Relaxed point defects in Zn5Mg4Al5BeNaLi4Te20 (I-4)

Each is one defect in a periodic cell, named by the atoms that it adds and removes. Nearby atoms may have rearranged, and its site needn't be the most stable one. Unless it was free, the lattice is the bulk crystal's, which may come from another functional.

Be in place of one Te atom (Al10Be3Li8Mg8Na2Te39Zn10, charge -2), loosely relaxed in r2SCAN:
80
Lattice="0 0 12.2809 14.0416 0 0 0 14.0416 0" pbc="T T T"
Al 12.607 4.213 0.022
Mg 2.716 5.665 0.031
Al 9.808 12.584 0.001
Zn 0.006 0.035 0.077
Mg 11.238 8.389 0.115
Al 1.474 9.842 0.147
Te 6.162 2.287 1.4
Te 2.23 0.733 1.463
Te 7.764 11.843 1.48
Te 11.861 13.403 1.504
Te 10.591 3.495 1.567
Te 4.973 6.353 1.57
Te 8.948 7.643 1.58
Te 3.548 10.548 1.593
Te 0.509 5.01 1.654
Te 13.53 8.976 1.689
Zn 8.305 9.76 3.04
Li 12.611 11.22 3.024
Zn 2.861 12.689 2.995
Na 7.048 0.105 3.127
Zn 11.32 1.421 3.07
Li 1.437 2.828 3.05
Zn 5.615 4.276 3.098
Be 14.021 6.991 3.131
Li 9.872 5.629 3.204
Li 4.184 8.429 3.201
Te 10.4 10.438 4.412
Te 0.777 12.059 4.401
Te 1.955 7.568 4.519
Te 13.384 2.006 4.609
Te 3.554 3.569 4.622
Te 12.056 6.577 4.57
Te 7.683 4.829 4.697
Te 6.332 9.14 4.719
Te 4.819 13.174 4.73
Te 9.342 0.853 4.757
Mg 12.63 4.297 6.084
Al 2.765 5.622 6.091
Al 0.001 13.92 6.05
Al 8.478 2.825 6.25
Zn 7.03 6.99 6.227
Al 11.447 8.742 6.242
Mg 1.049 9.833 6.211
Mg 9.847 12.509 6.156
Mg 4.205 1.372 6.265
Al 5.604 11.169 6.266
Be 12.921 10.082 7.4
Te 4.809 6.34 7.617
Te 9.203 7.663 7.558
Te 12.261 12.669 7.556
Te 1.913 0.691 7.719
Te 0.785 4.953 7.7
Te 3.526 10.464 7.671
Te 6.506 1.96 7.803
Te 10.507 3.489 7.777
Te 7.601 12.012 7.816
Na 13.769 7.737 8.686
Li 11.334 1.008 9.062
Li 5.597 4.201 9.135
Zn 1.296 2.813 9.195
Zn 9.821 5.681 9.175
Zn 4.179 8.417 9.19
Li 8.559 9.766 9.2
Li 2.769 12.589 9.23
Be 7.062 14.011 9.203
Zn 13.065 10.503 9.525
Te 9.05 0.495 10.614
Te 5.025 13.532 10.566
Te 3.42 3.481 10.653
Te 7.707 5.027 10.667
Te 11.916 6.211 10.734
Te 6.329 8.977 10.652
Te 13.324 2.124 10.8
Te 2.09 7.895 10.752
Te 10.617 10.603 10.84
Te 0.751 11.922 10.995
Al 4.195 1.464 12.142
Mg 5.611 11.244 12.119
Mg 8.458 2.785 12.154
Al 6.982 6.995 12.258

Be in place of one Te atom (Al10Be3Li8Mg8Na2Te39Zn10, charge -4), loosely relaxed in r2SCAN:
80
Lattice="0 0 12.2809 14.0416 0 0 0 14.0416 0" pbc="T T T"
Zn 14.007 14.006 0.027
Al 12.576 4.143 0.091
Mg 2.903 5.646 0.124
Al 1.552 9.858 0.073
Mg 11.233 8.357 0.156
Te 7.9 11.646 1.415
Te 2.074 0.717 1.492
Te 6.129 2.235 1.472
Te 11.844 13.335 1.486
Te 10.56 3.386 1.605
Te 0.548 4.994 1.605
Te 9.046 7.614 1.621
Te 13.598 8.963 1.616
Te 3.536 10.645 1.565
Te 5.015 6.264 1.727
Be 0.025 6.957 3.033
Li 12.546 11.144 2.99
Na 7.077 13.966 3.006
Li 1.405 2.825 3.094
Li 9.821 5.543 3.132
Li 4.224 8.435 3.119
Zn 2.78 12.725 3.066
Zn 11.187 1.289 3.159
Zn 5.584 4.207 3.165
Zn 8.474 9.632 3.155
Te 12.08 6.446 4.445
Te 1.973 7.489 4.456
Te 0.594 12.089 4.473
Te 13.32 1.984 4.606
Te 10.476 10.497 4.63
Te 3.533 3.486 4.691
Te 7.686 4.786 4.709
Te 6.335 9.189 4.668
Te 4.787 13.206 4.651
Te 9.236 0.688 4.862
Mg 1.217 9.77 5.927
Al 11.192 8.415 6.006
Mg 12.615 4.239 6.113
Al 2.829 5.578 6.098
Zn 6.999 7.056 6.056
Al 8.409 2.753 6.248
Al 13.986 13.998 6.187
Mg 4.291 1.291 6.3
Al 5.844 11.37 6.444
Mg 9.17 12.353 6.734
Te 3.34 10.559 7.405
Te 9.212 7.612 7.532
Te 4.855 6.385 7.59
Te 13.141 9.17 7.616
Te 10.447 3.536 7.748
Te 0.831 4.824 7.656
Te 11.977 13.285 7.692
Te 1.96 0.643 7.761
Te 6.515 1.946 7.878
Be 7.198 11.911 8.187
Li 9.045 10.076 8.672
Zn 4.399 8.718 8.861
Be 7.075 13.814 9.148
Zn 1.374 2.75 9.246
Li 5.67 4.236 9.194
Zn 9.674 5.609 9.24
Zn 12.717 11.294 9.221
Li 2.931 12.549 9.226
Li 11.182 1.335 9.256
Na 0.2 7.119 9.434
Te 6.604 9.942 9.609
Te 8.978 0.561 10.69
Te 3.447 3.457 10.715
Te 5.05 13.533 10.671
Te 13.332 2.127 10.815
Te 7.617 5.269 10.785
Te 11.818 6.117 10.818
Te 2.618 7.989 10.843
Te 10.706 10.571 10.776
Te 0.739 11.881 10.822
Mg 5.742 11.027 11.991
Mg 8.325 2.922 12.137
Al 4.156 1.38 12.22
Al 9.813 12.609 12.197
Al 6.729 7.718 12.258

Be in place of one Te atom (Al10Be3Li8Mg8Na2Te39Zn10, charge +3, atomic moments summing to 0.4 μB), relaxed in r2SCAN:
80
Lattice="0 0 12.2809 14.0416 0 0 0 14.0416 0" pbc="T T T"
Zn 0.002 0.061 0.068
Al 12.644 4.207 0.072
Mg 2.747 5.602 0.064
Mg 11.297 8.275 0.147
Al 1.441 9.732 0.096
Te 2.155 0.696 1.517
Te 6.193 2.189 1.476
Te 5.038 6.278 1.541
Te 7.809 11.903 1.54
Te 11.863 13.395 1.469
Te 10.613 3.506 1.586
Te 9.022 7.61 1.624
Te 3.502 10.424 1.581
Te 0.543 4.981 1.702
Te 13.54 8.96 1.698
Li 12.531 11.184 2.842
Zn 2.93 12.623 2.782
Zn 8.138 9.7 2.852
Zn 11.273 1.41 3.044
Li 1.436 2.813 3.136
Zn 5.666 4.226 3.088
Be 0.056 6.987 3.075
Li 4.316 8.292 3.142
Li 9.89 5.57 3.243
Na 6.759 14.034 3.33
Te 12.157 6.522 4.549
Te 2.061 7.452 4.489
Te 10.401 10.544 4.524
Te 13.356 1.909 4.613
Te 3.602 3.53 4.607
Te 9.23 0.9 4.659
Te 7.703 4.85 4.702
Te 6.389 9.149 4.748
Te 0.447 11.828 4.703
Te 4.471 13.034 4.863
Mg 2.236 9.925 5.606
Be 12.42 11.025 5.844
Al 11.203 8.493 5.985
Mg 12.71 4.203 6.121
Al 2.902 5.533 6.139
Zn 7.082 6.964 6.193
Mg 9.589 12.722 6.203
Al 0.052 14.022 6.192
Mg 4.181 1.408 6.314
Al 8.438 2.838 6.253
Al 5.621 11.145 6.313
Te 9.301 7.706 7.618
Te 12.107 12.796 7.577
Te 10.502 3.537 7.717
Te 0.873 4.892 7.682
Te 4.93 6.296 7.654
Te 1.921 0.692 7.825
Te 6.491 1.943 7.817
Te 3.646 10.392 7.863
Te 7.528 12.038 7.875
Na 13.848 7.529 8.697
Li 8.439 9.789 9.15
Li 5.626 4.145 9.209
Zn 9.88 5.621 9.231
Li 2.858 12.625 9.233
Be 6.999 0 9.264
Li 11.192 1.417 9.271
Zn 1.331 2.839 9.29
Zn 4.271 8.248 9.313
Zn 12.598 11.58 9.875
Te 9.023 0.489 10.624
Te 3.452 3.428 10.725
Te 7.764 5.003 10.673
Te 11.977 6.187 10.731
Te 2.076 7.811 10.725
Te 6.372 8.954 10.731
Te 5.018 13.499 10.656
Te 13.342 2.134 10.828
Te 10.518 10.506 10.847
Te 0.814 11.909 10.95
Al 4.215 1.43 12.227
Mg 8.451 2.773 12.215
Mg 5.646 11.226 12.176
Al 7.047 6.94 12.278
Al 9.804 12.632 12.273

Be in place of one Te atom (Al10Be3Li8Mg8Na2Te39Zn10, charge -1, atomic moments summing to 0.4 μB), loosely relaxed in r2SCAN:
80
Lattice="0 0 12.2809 14.0416 0 0 0 14.0416 0" pbc="T T T"
Al 12.619 4.211 0.04
Mg 2.72 5.65 0.031
Zn 0.01 0.051 0.098
Mg 11.247 8.384 0.109
Al 1.492 9.819 0.153
Te 6.174 2.281 1.422
Te 7.831 11.817 1.408
Te 2.219 0.707 1.504
Te 11.866 13.392 1.488
Te 10.592 3.488 1.561
Te 4.973 6.352 1.568
Te 8.96 7.641 1.571
Te 3.554 10.52 1.615
Te 0.518 5.013 1.673
Te 13.534 8.977 1.687
Zn 8.295 9.755 3.008
Li 12.586 11.213 2.997
Zn 2.832 12.638 3.02
Na 7.035 0.037 3.088
Zn 11.295 1.41 3.057
Li 1.43 2.823 3.067
Zn 5.619 4.281 3.1
Be 14.019 6.997 3.125
Li 9.858 5.613 3.182
Li 4.168 8.401 3.223
Te 10.373 10.456 4.4
Te 0.721 12.023 4.444
Te 12.051 6.555 4.547
Te 13.362 1.989 4.607
Te 3.549 3.588 4.621
Te 1.917 7.59 4.584
Te 9.302 0.867 4.73
Te 7.686 4.849 4.7
Te 6.326 9.151 4.71
Te 4.79 13.172 4.729
Mg 12.648 4.284 6.094
Al 2.789 5.62 6.122
Al 11.418 8.708 6.132
Mg 9.775 12.538 6.135
Al 14.022 13.933 6.067
Al 8.465 2.834 6.248
Zn 7.074 7.023 6.2
Mg 1.152 9.858 6.212
Mg 4.193 1.386 6.263
Al 5.572 11.172 6.252
Be 12.81 10.126 7.388
Te 4.853 6.348 7.618
Te 9.261 7.702 7.562
Te 12.196 12.719 7.553
Te 1.896 0.691 7.722
Te 0.799 4.952 7.716
Te 3.516 10.456 7.718
Te 6.495 1.965 7.803
Te 10.503 3.503 7.765
Te 7.555 12.008 7.814
Na 13.717 7.699 8.715
Li 11.321 1.092 9.099
Zn 1.298 2.811 9.218
Li 5.591 4.195 9.154
Zn 9.831 5.681 9.177
Zn 4.188 8.376 9.216
Li 8.553 9.788 9.203
Li 2.804 12.623 9.244
Be 7.047 14.018 9.202
Zn 13.205 10.608 9.488
Te 9.055 0.488 10.589
Te 5.031 13.536 10.594
Te 3.42 3.457 10.679
Te 7.715 5.032 10.658
Te 11.917 6.201 10.749
Te 2.073 7.875 10.742
Te 6.333 8.976 10.653
Te 13.33 2.125 10.815
Te 10.714 10.576 10.76
Te 0.818 11.939 11.023
Mg 8.456 2.779 12.145
Mg 5.613 11.239 12.128
Al 4.197 1.45 12.186
Al 9.869 12.566 12.206
Al 6.985 6.993 12.257

Be in place of one Na atom (Al10Be3Li8Mg8NaTe40Zn10, charge +1), relaxed in r2SCAN:
80
Lattice="0 0 12.2809 14.0416 0 0 0 14.0416 0" pbc="T T T"
Al 12.702 4.218 0.022
Mg 2.766 5.619 0.031
Mg 11.272 8.413 0.033
Al 1.338 9.818 0.023
Zn 0 14.04 0.01
Te 2.158 0.643 1.464
Te 6.125 2.288 1.469
Te 10.635 3.522 1.494
Te 4.996 6.38 1.547
Te 9.04 7.655 1.549
Te 3.404 10.514 1.494
Te 7.91 11.749 1.472
Te 11.881 13.394 1.463
Te 0.56 5.034 1.663
Te 13.481 8.998 1.663
Zn 11.333 1.453 3.028
Li 1.45 2.799 3.017
Li 12.595 11.235 3.014
Zn 2.704 12.584 3.026
Na 7.022 0 3.069
Zn 5.564 4.311 3.109
Li 9.825 5.57 3.12
Be 0.001 7.016 3.069
Li 4.22 8.467 3.119
Zn 8.474 9.726 3.11
Te 12.061 6.458 4.475
Te 1.984 7.578 4.472
Te 13.404 2.019 4.588
Te 3.496 3.613 4.644
Te 10.546 10.422 4.639
Te 0.636 12.017 4.59
Te 9.312 0.889 4.67
Te 7.664 4.86 4.671
Te 6.375 9.178 4.674
Te 4.73 13.145 4.664
Mg 12.643 4.249 6.106
Al 2.8 5.68 6.116
Zn 7.02 7.019 6.126
Al 11.241 8.357 6.115
Mg 1.395 9.785 6.105
Mg 4.231 1.388 6.217
Al 8.443 2.831 6.21
Al 5.596 11.205 6.209
Mg 9.809 12.643 6.217
Al -0.001 14.039 6.15
Te 4.864 6.34 7.615
Te 9.177 7.697 7.614
Te 1.952 0.786 7.729
Te 10.479 3.541 7.725
Te 3.558 10.495 7.722
Te 12.086 13.25 7.728
Te 6.496 1.977 7.79
Te 0.76 5.072 7.804
Te 13.277 8.966 7.805
Te 7.544 12.056 7.79
Zn 9.874 5.671 9.148
Zn 4.165 8.367 9.148
Li 11.227 1.354 9.235
Li 5.665 4.203 9.182
Be 0.001 7.018 9.209
Li 8.38 9.833 9.183
Li 2.815 12.681 9.236
Be 7.021 14.037 9.21
Zn 1.347 2.853 9.271
Zn 12.693 11.186 9.273
Te 9.003 0.521 10.629
Te 12.094 6.255 10.614
Te 1.945 7.781 10.617
Te 5.038 13.514 10.63
Te 3.477 3.457 10.694
Te 7.809 5.065 10.691
Te 6.232 8.971 10.688
Te 10.565 10.578 10.697
Te 13.362 2.154 10.805
Te 0.679 11.883 10.804
Al 4.185 1.42 12.208
Mg 8.413 2.786 12.2
Mg 5.627 11.248 12.201
Al 9.853 12.614 12.21
Al 7.019 7.018 12.268

Al in place of one Te atom (Al11Be2Li8Mg8Na2Te39Zn10, charge +1), relaxed in r2SCAN:
80
Lattice="0 0 12.2809 14.0416 0 0 0 14.0416 0" pbc="T T T"
Zn 0.011 0.091 0.132
Al 12.62 4.229 0.057
Mg 2.726 5.63 0.065
Mg 11.273 8.356 0.071
Al 1.505 9.805 0.164
Te 7.916 11.745 1.236
Te 6.17 2.232 1.479
Te 10.584 3.496 1.545
Te 9.005 7.617 1.549
Te 11.88 13.37 1.462
Te 2.186 0.656 1.588
Te 4.996 6.326 1.565
Te 0.506 5.04 1.698
Te 13.522 9.006 1.675
Te 3.542 10.493 1.654
Zn 8.241 9.727 2.908
Zn 11.238 1.404 3.016
Li 12.525 11.191 2.974
Na 6.952 13.882 2.999
Li 1.41 2.831 3.075
Zn 5.618 4.264 3.102
Be 13.996 7.036 3.097
Zn 2.766 12.557 3.082
Li 9.841 5.585 3.171
Li 4.181 8.343 3.204
Te 10.268 10.525 4.345
Te 12.036 6.565 4.526
Te 9.182 0.906 4.614
Te 13.32 1.978 4.567
Te 3.536 3.58 4.611
Te 1.917 7.548 4.587
Te 7.67 4.874 4.69
Te 6.314 9.161 4.683
Te 0.55 11.902 4.673
Te 4.709 13.143 4.771
Al 11.133 8.639 5.946
Mg 12.655 4.278 6.088
Al 2.803 5.575 6.145
Mg 1.744 9.853 6.104
Mg 9.659 12.649 6.063
Al 13.995 14.039 6.132
Al 8.421 2.843 6.215
Zn 7.028 7.022 6.159
Mg 4.19 1.41 6.272
Al 5.638 11.18 6.255
Al 12.748 10.332 7.153
Te 4.864 6.321 7.624
Te 9.217 7.713 7.574
Te 12.033 12.999 7.592
Te 1.884 0.726 7.745
Te 10.48 3.527 7.701
Te 0.796 4.946 7.719
Te 6.486 1.966 7.803
Te 7.581 12.031 7.828
Te 3.686 10.482 7.874
Na 13.797 7.647 8.807
Li 11.26 1.34 9.216
Li 5.573 4.163 9.186
Zn 9.824 5.644 9.176
Li 8.543 9.815 9.201
Li 2.862 12.707 9.241
Be 7.045 14.037 9.208
Zn 1.306 2.843 9.266
Zn 4.258 8.288 9.281
Zn 13.313 10.945 9.462
Te 9.06 0.499 10.577
Te 10.853 10.531 10.609
Te 5.045 13.548 10.623
Te 3.417 3.428 10.742
Te 7.72 4.993 10.651
Te 11.916 6.188 10.718
Te 6.372 8.944 10.683
Te 2.099 7.873 10.763
Te 13.345 2.145 10.851
Te 0.942 11.996 11.059
Mg 5.587 11.219 12.105
Al 9.964 12.563 12.087
Mg 8.426 2.754 12.178
Al 4.191 1.419 12.252
Al 7.015 6.947 12.264

Al in place of one Te atom (Al11Be2Li8Mg8Na2Te39Zn10, charge +3), loosely relaxed in r2SCAN:
80
Lattice="0 0 12.2809 14.0416 0 0 0 14.0416 0" pbc="T T T"
Mg 2.733 5.621 0.035
Zn -0.001 0.062 0.064
Al 12.647 4.236 0.055
Mg 11.296 8.262 0.13
Al 1.423 9.725 0.089
Te 2.16 0.709 1.506
Te 6.182 2.172 1.494
Te 5.025 6.268 1.525
Te 7.799 11.887 1.534
Te 11.861 13.389 1.466
Te 10.618 3.508 1.561
Te 9.015 7.619 1.611
Te 3.5 10.396 1.574
Te 0.543 5.006 1.692
Te 13.52 8.979 1.702
Zn 3.024 12.646 2.706
Zn 8.194 9.714 2.904
Li 12.492 11.188 2.887
Zn 11.275 1.419 3.024
Li 1.43 2.831 3.117
Zn 5.644 4.224 3.085
Be 0.038 7.004 3.078
Li 4.287 8.245 3.145
Li 9.862 5.559 3.208
Na 6.767 14.01 3.34
Te 12.121 6.473 4.521
Te 2.012 7.507 4.53
Te 10.357 10.475 4.527
Te 9.242 0.897 4.648
Te 13.356 1.924 4.599
Te 3.574 3.556 4.607
Te 7.69 4.841 4.693
Te 6.355 9.139 4.741
Te 0.459 11.837 4.74
Te 4.454 13.002 4.874
Mg 2.471 10.05 5.456
Al 11.183 8.404 6.02
Mg 12.712 4.203 6.131
Al 2.876 5.56 6.145
Al 0.041 0.015 6.197
Al 8.441 2.833 6.244
Zn 7.066 6.953 6.189
Mg 9.61 12.688 6.153
Mg 4.172 1.423 6.295
Al 12.608 10.613 6.257
Al 5.65 11.124 6.342
Te 9.264 7.665 7.637
Te 10.499 3.527 7.717
Te 0.853 4.934 7.704
Te 4.914 6.295 7.653
Te 12.078 12.936 7.655
Te 1.92 0.72 7.819
Te 6.487 1.933 7.798
Te 3.65 10.399 7.871
Te 7.562 12.042 7.871
Na 13.831 7.681 8.529
Li 8.436 9.778 9.147
Li 5.636 4.144 9.193
Li 2.861 12.644 9.213
Be 6.999 -0.001 9.257
Li 11.179 1.442 9.311
Zn 1.331 2.867 9.29
Zn 9.888 5.604 9.256
Zn 4.248 8.241 9.312
Zn 12.594 11.625 9.917
Te 9.008 0.491 10.634
Te 5.017 13.496 10.649
Te 3.462 3.438 10.716
Te 7.765 4.99 10.683
Te 12.015 6.209 10.688
Te 2.029 7.82 10.691
Te 6.359 8.943 10.72
Te 13.352 2.147 10.834
Te 10.52 10.509 10.84
Te 0.831 11.917 10.946
Al 4.222 1.437 12.213
Mg 8.436 2.765 12.231
Mg 5.652 11.215 12.163
Al 7.043 6.939 12.276
Al 9.791 12.628 12.277

Al in place of one Te atom (Al11Be2Li8Mg8Na2Te39Zn10, charge -3), relaxed in r2SCAN:
80
Lattice="0 0 12.2809 14.0416 0 0 0 14.0416 0" pbc="T T T"
Zn 14 14.026 0.005
Al 12.562 4.159 0.08
Mg 2.899 5.637 0.101
Al 6.715 7.759 0.12
Mg 11.213 8.368 0.129
Al 1.553 9.846 0.069
Te 7.902 11.659 1.421
Te 2.053 0.733 1.485
Te 6.112 2.255 1.468
Te 11.842 13.362 1.477
Te 10.55 3.415 1.605
Te 0.546 5.001 1.579
Te 9.047 7.617 1.647
Te 13.583 8.948 1.581
Te 3.51 10.628 1.586
Te 4.987 6.275 1.741
Li 12.603 11.163 2.917
Be 0.021 6.952 3.01
Zn 2.75 12.731 3.027
Na 7.077 13.987 2.979
Zn 11.18 1.316 3.145
Li 1.374 2.842 3.082
Li 4.189 8.434 3.126
Zn 8.489 9.673 3.132
Zn 5.563 4.204 3.167
Li 9.804 5.534 3.168
Te 12.09 6.415 4.432
Te 1.949 7.495 4.449
Te 0.589 12.098 4.465
Te 13.307 1.993 4.608
Te 6.34 9.18 4.633
Te 10.563 10.443 4.565
Te 4.757 13.239 4.601
Te 3.503 3.494 4.675
Te 7.665 4.747 4.716
Te 9.235 0.693 4.852
Mg 1.19 9.772 5.907
Zn 6.985 7.026 6.036
Al 11.232 8.368 6.001
Mg 12.593 4.228 6.134
Al 2.796 5.581 6.085
Al 14.014 14.017 6.164
Mg 4.261 1.315 6.297
Al 8.387 2.73 6.29
Al 5.661 11.308 6.268
Mg 9.583 12.316 6.533
Te 3.309 10.562 7.411
Te 9.215 7.592 7.482
Te 4.835 6.39 7.559
Te 13.146 9.159 7.634
Te 0.814 4.831 7.661
Te 12.041 13.318 7.728
Te 1.961 0.647 7.765
Te 10.413 3.539 7.773
Te 6.449 1.991 7.921
Al 7.28 12.094 8.052
Li 9.1 10.034 8.633
Zn 4.396 8.703 8.829
Zn 1.351 2.757 9.239
Li 5.637 4.296 9.215
Zn 12.735 11.284 9.241
Li 2.93 12.567 9.25
Li 11.142 1.35 9.275
Zn 9.637 5.625 9.253
Be 6.946 14.001 9.367
Na 0.212 7.106 9.472
Te 6.633 9.859 9.593
Te 8.94 0.628 10.743
Te 3.437 3.438 10.706
Te 13.313 2.139 10.802
Te 7.561 5.375 10.797
Te 11.793 6.126 10.802
Te 2.647 7.993 10.836
Te 10.686 10.609 10.768
Te 0.744 11.88 10.83
Te 5.018 13.453 10.807
Mg 5.796 10.731 12.07
Al 4.135 1.388 12.237
Mg 8.295 3.028 12.162
Al 9.802 12.645 12.209

Al in place of one Te atom (Al11Be2Li8Mg8Na2Te39Zn10, charge +2, atomic moments summing to 0.4 μB), relaxed in r2SCAN:
80
Lattice="0 0 12.2809 14.0416 0 0 0 14.0416 0" pbc="T T T"
Zn 13.996 0.034 0.006
Mg 2.726 5.625 0.046
Al 12.639 4.26 0.071
Mg 11.267 8.321 0.115
Al 1.418 9.776 0.05
Te 2.162 0.718 1.429
Te 6.162 2.137 1.517
Te 5.03 6.26 1.52
Te 3.531 10.401 1.523
Te 7.832 11.857 1.455
Te 11.884 13.372 1.471
Te 10.618 3.522 1.582
Te 9.002 7.629 1.605
Te 0.533 5.044 1.711
Te 13.525 9.021 1.675
Zn 3.2 12.712 2.537
Zn 11.276 1.41 3.017
Zn 8.258 9.743 2.958
Li 12.537 11.197 2.997
Li 1.416 2.822 3.089
Zn 5.635 4.214 3.084
Be 0.036 7.071 3.09
Li 4.267 8.247 3.118
Li 9.886 5.605 3.223
Na 6.73 13.899 3.341
Te 2.012 7.589 4.542
Te 10.319 10.494 4.461
Te 9.196 0.904 4.588
Te 13.358 1.903 4.589
Te 3.544 3.576 4.598
Te 12.128 6.562 4.559
Te 7.682 4.853 4.674
Te 6.318 9.144 4.71
Te 4.327 12.932 4.887
Te 0.266 11.667 5.099
Mg 2.592 10.2 5.391
Al 11.148 8.544 6.02
Mg 12.695 4.224 6.085
Al 2.839 5.603 6.121
Mg 9.693 12.694 6.088
Al 8.434 2.83 6.207
Zn 7.034 6.967 6.169
Mg 4.113 1.425 6.283
Al 13.941 14.035 6.274
Al 5.689 11.102 6.357
Al 12.766 10.502 6.993
Te 4.891 6.293 7.632
Te 9.218 7.676 7.601
Te 10.487 3.528 7.688
Te 0.821 4.966 7.687
Te 1.873 0.728 7.812
Te 6.469 1.924 7.751
Te 7.613 12.062 7.825
Te 11.919 13.179 7.777
Te 3.688 10.409 7.886
Na 13.791 7.704 8.654
Be 7.019 0.002 9.225
Li 5.645 4.145 9.157
Zn 9.865 5.615 9.213
Li 8.48 9.795 9.158
Li 2.833 12.65 9.219
Li 11.177 1.451 9.338
Zn 1.319 2.886 9.261
Zn 4.254 8.24 9.296
Zn 12.809 11.131 9.495
Te 8.995 0.515 10.65
Te 5.026 13.509 10.607
Te 3.466 3.471 10.683
Te 7.759 4.971 10.679
Te 11.967 6.217 10.707
Te 2.055 7.826 10.707
Te 6.381 8.917 10.685
Te 13.356 2.189 10.845
Te 10.608 10.525 10.764
Te 0.786 11.916 10.898
Mg 5.686 11.206 12.095
Al 4.231 1.461 12.164
Al 9.855 12.609 12.217
Mg 8.428 2.762 12.266
Al 7.054 6.933 12.268

Al in place of one Te atom (Al11Be2Li8Mg8Na2Te39Zn10, charge -2, atomic moments summing to 0.3 μB), loosely relaxed in r2SCAN:
80
Lattice="0 0 12.2809 14.0416 0 0 0 14.0416 0" pbc="T T T"
Al 12.574 4.164 0.087
Mg 2.896 5.623 0.099
Al 6.735 7.701 0.146
Mg 11.214 8.357 0.143
Al 1.537 9.847 0.076
Te 2.108 0.722 1.427
Te 6.125 2.246 1.445
Te 7.908 11.663 1.425
Te 11.875 13.352 1.482
Te 10.559 3.417 1.607
Te 0.546 5.008 1.59
Te 13.566 8.97 1.603
Te 3.511 10.621 1.578
Te 4.989 6.266 1.739
Te 9.048 7.628 1.68
Li 1.4 2.822 3.048
Be 0.012 6.964 3.012
Li 12.53 11.155 2.989
Zn 2.734 12.726 2.992
Na 7.054 13.984 2.968
Zn 11.228 1.322 3.12
Li 4.162 8.423 3.112
Zn 5.562 4.188 3.156
Li 9.807 5.532 3.176
Zn 8.477 9.696 3.15
Te 12.072 6.456 4.436
Te 1.947 7.491 4.449
Te 0.58 12.104 4.45
Te 13.325 2.006 4.599
Te 6.311 9.171 4.626
Te 4.729 13.24 4.583
Te 3.511 3.488 4.672
Te 7.652 4.763 4.711
Te 10.463 10.509 4.689
Te 9.226 0.746 4.806
Mg 1.163 9.768 5.879
Al 11.212 8.388 6.03
Mg 12.594 4.254 6.118
Al 2.791 5.576 6.082
Zn 6.966 7.021 6.052
Al 14.009 14.021 6.148
Al 5.536 11.262 6.184
Mg 4.233 1.31 6.296
Al 8.405 2.768 6.277
Mg 9.603 12.55 6.548
Te 3.265 10.552 7.417
Te 9.2 7.576 7.492
Te 4.831 6.378 7.569
Te 13.146 9.159 7.637
Te 0.812 4.831 7.658
Te 1.945 0.637 7.767
Te 10.421 3.554 7.773
Te 12.05 13.336 7.763
Te 6.479 1.939 7.894
Al 7.163 12.031 7.983
Li 9.093 9.95 8.736
Zn 4.35 8.681 8.833
Zn 1.351 2.761 9.23
Li 5.65 4.272 9.205
Zn 12.75 11.267 9.24
Li 11.192 1.398 9.277
Zn 9.652 5.627 9.276
Li 2.941 12.57 9.254
Be 7.067 0.008 9.385
Na 0.211 7.1 9.472
Te 6.591 9.879 9.571
Te 9.012 0.627 10.747
Te 3.451 3.44 10.678
Te 13.33 2.146 10.814
Te 7.564 5.369 10.806
Te 11.798 6.13 10.811
Te 2.636 7.989 10.848
Te 10.702 10.609 10.777
Te 0.752 11.875 10.822
Te 5.095 13.418 10.765
Mg 5.833 10.609 12.119
Al 4.184 1.389 12.172
Mg 8.312 3.033 12.174
Al 9.832 12.632 12.233
Zn 14.024 14.024 12.271

Al in place of one Na atom (Al11Be2Li8Mg8NaTe40Zn10, charge +1, atomic moments summing to 0.5 μB), relaxed in r2SCAN:
80
Lattice="0 0 12.2809 14.0416 0 0 0 14.0416 0" pbc="T T T"
Zn -0.001 14.039 0.021
Al 12.645 4.164 0.098
Mg 2.793 5.587 0.094
Mg 11.245 8.448 0.094
Al 1.393 9.871 0.097
Te 6.147 2.259 1.439
Te 7.89 11.773 1.446
Te 2.161 0.666 1.459
Te 11.879 13.368 1.46
Te 10.592 3.462 1.56
Te 5.02 6.371 1.575
Te 9.016 7.664 1.577
Te 3.445 10.572 1.559
Te 0.538 5.031 1.671
Te 13.501 9.005 1.671
Li 1.448 2.807 3.016
Li 12.596 11.231 3.016
Zn 2.739 12.647 3.049
Na 7.023 0 3.072
Zn 11.302 1.388 3.052
Zn 5.626 4.277 3.08
Li 9.83 5.572 3.123
Be 0 7.019 3.069
Li 4.214 8.464 3.121
Zn 8.415 9.756 3.088
Te 12.054 6.481 4.47
Te 1.987 7.558 4.467
Te 13.396 1.994 4.556
Te 3.556 3.572 4.579
Te 10.488 10.465 4.58
Te 0.645 12.046 4.557
Te 9.291 0.865 4.7
Te 7.688 4.853 4.675
Te 6.352 9.18 4.678
Te 4.755 13.165 4.693
Mg 12.609 4.221 6.041
Al 2.85 5.622 6.041
Al 11.186 8.414 6.044
Mg 1.426 9.817 6.039
Al 0 -0.001 6.144
Zn 7.018 7.015 6.115
Mg 4.242 1.395 6.233
Al 8.445 2.828 6.219
Al 5.595 11.205 6.218
Mg 9.803 12.636 6.239
Te 0.841 4.839 7.631
Te 4.865 6.324 7.596
Te 9.17 7.711 7.597
Te 13.193 9.195 7.633
Te 1.975 0.707 7.728
Te 10.478 3.561 7.722
Te 3.558 10.477 7.719
Te 12.07 13.329 7.731
Te 6.499 1.984 7.803
Te 7.539 12.051 7.802
Zn 9.779 5.662 9.14
Zn 4.259 8.379 9.138
Li 11.215 1.396 9.249
Li 5.624 4.193 9.171
Al 0.006 7.019 9.202
Li 8.418 9.844 9.169
Be 7.021 14.038 9.209
Zn 1.357 2.747 9.278
Zn 12.682 11.288 9.282
Li 2.826 12.64 9.25
Te 9.007 0.516 10.615
Te 5.033 13.517 10.617
Te 3.455 3.455 10.694
Te 7.737 5.046 10.691
Te 6.304 8.993 10.686
Te 10.582 10.583 10.698
Te 13.345 2.15 10.824
Te 11.88 6.176 10.781
Te 2.169 7.863 10.79
Te 0.694 11.888 10.823
Al 4.186 1.42 12.197
Mg 8.42 2.776 12.184
Mg 5.621 11.259 12.186
Al 9.85 12.615 12.203
Al 7.018 7.02 12.273
